Relaxed crystal structures

Li3ZrN2 (P-3m1), relaxed in r2SCAN:
{"group": "P-3m1", "cell": {"a": 3.293, "c": 5.679}, "sites": [["Zr", "1a", 0, 0, 0], ["N", "2d", "1/3", "2/3", 0.2525], ["Li", "2d", "1/3", "2/3", 0.6601], ["Li", "1b", 0, 0, 0.5]]}

LiMgZrN2 (P3m1), relaxed in r2SCAN:
{"group": "P3m1", "cell": {"a": 3.295, "c": 5.782}, "sites": [["Zr", "1a", 0, 0, 0], ["N", "1b", "1/3", "2/3", 0.2296], ["N", "1c", "2/3", "1/3", 0.7513], ["Mg", "1b", "1/3", "2/3", 0.6006], ["Li", "1c", "2/3", "1/3", 0.3256]]}

Li3FeZrN3 (R3m), relaxed in r2SCAN:
{"group": "R3m", "cell": {"a": 3.289, "c": 25.287}, "sites": [["Zr", "3a", 0, 0, 0], ["N", "3a", 0, 0, 0.7153], ["N", "3a", 0, 0, 0.4998], ["N", "3a", 0, 0, 0.2857], ["Fe", "3a", 0, 0, 0.8072], ["Li", "3a", 0, 0, 0.4139], ["Li", "3a", 0, 0, 0.2013], ["Li", "3a", 0, 0, 0.5845]]}

Li5ZrN3 (Imm2), relaxed in r2SCAN:
{"group": "Imm2", "cell": {"a": 3.511, "b": 10.571, "c": 5.06}, "sites": [["Zr", "2a", 0, 0, 0], ["N", "2b", 0.5, 0, 0.2393], ["N", "4d", 0, 0.1552, 0.7598], ["Li", "4d", 0, 0.3459, 0.0122], ["Li", "2a", 0, 0, 0.5025], ["Li", "4d", 0, 0.2983, 0.4877]]}

Li9Zr2N6 (C2), relaxed in r2SCAN:
{"group": "C2", "cell": {"a": 11.353, "b": 5.023, "c": 6.939, "beta": 107.92}, "sites": [["Li", "2a", 0, 0, 0], ["Li", "4c", 0.1242, 0.9646, 0.7805], ["Li", "4c", 0.1457, 0.9597, 0.3388], ["Li", "4c", 0.197, 0.4659, 0.344], ["Li", "4c", 0.2156, 0.5125, 0.8682], ["Zr", "2a", 0, 0.498, 0], ["Zr", "2b", 0, 0.4712, 0.5], ["N", "4c", 0.0089, 0.2518, 0.2466], ["N", "4c", 0.1512, 0.7393, 0.0711], ["N", "4c", 0.1626, 0.6913, 0.581]]}

Li7ZrN2 (P-3m1), relaxed in r2SCAN:
{"group": "P-3m1", "cell": {"a": 3.243, "c": 18.043}, "sites": [["Zr", "1a", 0, 0, 0], ["N", "2d", "1/3", "2/3", 0.0676], ["Li", "2d", "2/3", "1/3", 0.1156], ["Li", "2d", "1/3", "2/3", 0.2329], ["Li", "2d", "2/3", "1/3", 0.3611], ["Li", "1b", 0, 0, 0.5]]}

Li4UZrN4 (P-3m1), relaxed in r2SCAN:
{"group": "P-3m1", "cell": {"a": 3.367, "c": 11.028}, "sites": [["Zr", "1a", 0, 0, 0], ["U", "1b", 0, 0, 0.5], ["N", "2d", "1/3", "2/3", 0.1072], ["N", "2d", "2/3", "1/3", 0.3793], ["Li", "2d", "2/3", "1/3", 0.1871], ["Li", "2d", "1/3", "2/3", 0.2979]]}

Li4NpZrN4 (P-3m1), relaxed in r2SCAN:
{"group": "P-3m1", "cell": {"a": 3.381, "c": 10.974}, "sites": [["Zr", "1a", 0, 0, 0], ["Np", "1b", 0, 0, 0.5], ["N", "2d", "1/3", "2/3", 0.1073], ["N", "2d", "2/3", "1/3", 0.3806], ["Li", "2d", "2/3", "1/3", 0.1876], ["Li", "2d", "1/3", "2/3", 0.2988]]}

Li4AmZrN4 (P-3m1), relaxed in r2SCAN:
{"group": "P-3m1", "cell": {"a": 3.376, "c": 10.915}, "sites": [["Zr", "1a", 0, 0, 0], ["Am", "1b", 0, 0, 0.5], ["N", "2d", "1/3", "2/3", 0.1081], ["N", "2d", "2/3", "1/3", 0.3824], ["Li", "2d", "2/3", "1/3", 0.1888], ["Li", "2d", "1/3", "2/3", 0.3007]]}

Li4UZrN4 (P2/m), relaxed in r2SCAN:
{"group": "P2/m", "cell": {"a": 5.888, "b": 3.389, "c": 5.454, "beta": 90.21}, "sites": [["Zr", "1a", 0, 0, 0], ["U", "1e", 0.5, 0.5, 0], ["N", "2m", 0.3227, 0, 0.2263], ["N", "2n", 0.8365, 0.5, 0.2225], ["Li", "2m", 0.3229, 0, 0.6052], ["Li", "2n", 0.8422, 0.5, 0.6162]]}

Li4ZrNbN4 (P2/m), relaxed in r2SCAN:
{"group": "P2/m", "cell": {"a": 5.538, "b": 3.191, "c": 5.479, "beta": 90.13}, "sites": [["Zr", "1a", 0, 0, 0], ["Nb", "1e", 0.5, 0.5, 0], ["N", "2m", 0.3377, 0, 0.2255], ["N", "2n", 0.8248, 0.5, 0.2256], ["Li", "2m", 0.3371, 0, 0.6216], ["Li", "2n", 0.8289, 0.5, 0.62]]}

Li4UZrN4 (C2/m), relaxed in r2SCAN:
{"group": "C2/m", "cell": {"a": 12.376, "b": 3.391, "c": 5.884, "beta": 118.29}, "sites": [["Zr", "2a", 0, 0, 0], ["U", "2d", 0, 0.5, 0.5], ["N", "4i", 0.1124, 0, 0.7879], ["N", "4i", 0.6122, 0, 0.276], ["Li", "4i", 0.8055, 0, 0.483], ["Li", "4i", 0.305, 0, 0.963]]}

Li8Zr2N5 (Imm2), relaxed in r2SCAN:
{"group": "Imm2", "cell": {"a": 3.471, "b": 18.289, "c": 5.172}, "sites": [["Zr", "4d", 0, 0.1058, 0], ["N", "2a", 0, 0, 0.8126], ["N", "4d", 0.5, 0.104, 0.245], ["N", "4d", 0, 0.1929, 0.7593], ["Li", "4d", 0, 0.0941, 0.5002], ["Li", "4d", 0, 0.3145, 0.0309], ["Li", "4d", 0, 0.2738, 0.4822], ["Li", "2b", 0, 0.5, 0.128], ["Li", "2b", 0, 0.5, 0.6048]]}
